Relaxed crystal structures

MgSb2Te4 (R-3m), relaxed in HSE06:
{"group": "R-3m", "cell": {"a": 4.284, "c": 42.61}, "sites": [["Mg", "3a", 0, 0, 0], ["Sb", "6c", 0, 0, 0.4192], ["Te", "6c", 0, 0, 0.1244], ["Te", "6c", 0, 0, 0.2949]]}

ErNiBi (F-43m), relaxed in HSE06:
{"group": "F-43m", "cell": {"a": 6.384}, "sites": [["Er", "4a", 0, 0, 0], ["Ni", "4c", 0.25, 0.25, 0.25], ["Bi", "4b", 0.5, 0.5, 0.5]]}

Sc2SnTe4 (Pnma), relaxed in HSE06:
{"group": "Pnma", "cell": {"a": 13.373, "b": 4.179, "c": 15.231}, "sites": [["Sn", "4c", 0.726, 0.25, 0.6845], ["Sc", "4c", 0.4168, 0.25, 0.0842], ["Sc", "4c", 0.4395, 0.25, 0.6169], ["Te", "4c", 0.208, 0.25, 0.1603], ["Te", "4c", 0.1261, 0.25, 0.4602], ["Te", "4c", 0.5368, 0.25, 0.7868], ["Te", "4c", 0.4109, 0.25, 0.4268]]}

Ag4Bi2O5 (Pnna), relaxed in HSE06:
{"group": "Pnna", "cell": {"a": 14.276, "b": 6.01, "c": 8.964}, "sites": [["Ag", "4c", 0.25, 0, 0.0586], ["Ag", "4d", 0.7465, 0.25, 0.25], ["Ag", "8e", 0.0754, 0.5143, 0.6486], ["Bi", "8e", 0.1133, 0.5134, 0.071], ["O", "4c", 0.25, 0, 0.5746], ["O", "8e", 0.0417, 0.0491, 0.6265], ["O", "8e", 0.117, 0.6413, 0.4351]]}

CaBi4O9 (Cmc21), relaxed in HSE06:
{"group": "Cmc2_1", "cell": {"a": 25.819, "b": 5.58, "c": 5.653}, "sites": [["Ca", "4a", 0, 0.2402, 0], ["Bi", "8b", 0.2014, 0.7867, 0.4256], ["Bi", "8b", 0.0816, 0.2506, 0.5491], ["O", "4a", 0, 0.3457, 0.587], ["O", "8b", 0.157, 0.1635, 0.5529], ["O", "8b", 0.248, 0.9741, 0.7226], ["O", "8b", 0.0563, 0.959, 0.7681], ["O", "8b", 0.0869, 0.42, 0.8829]]}
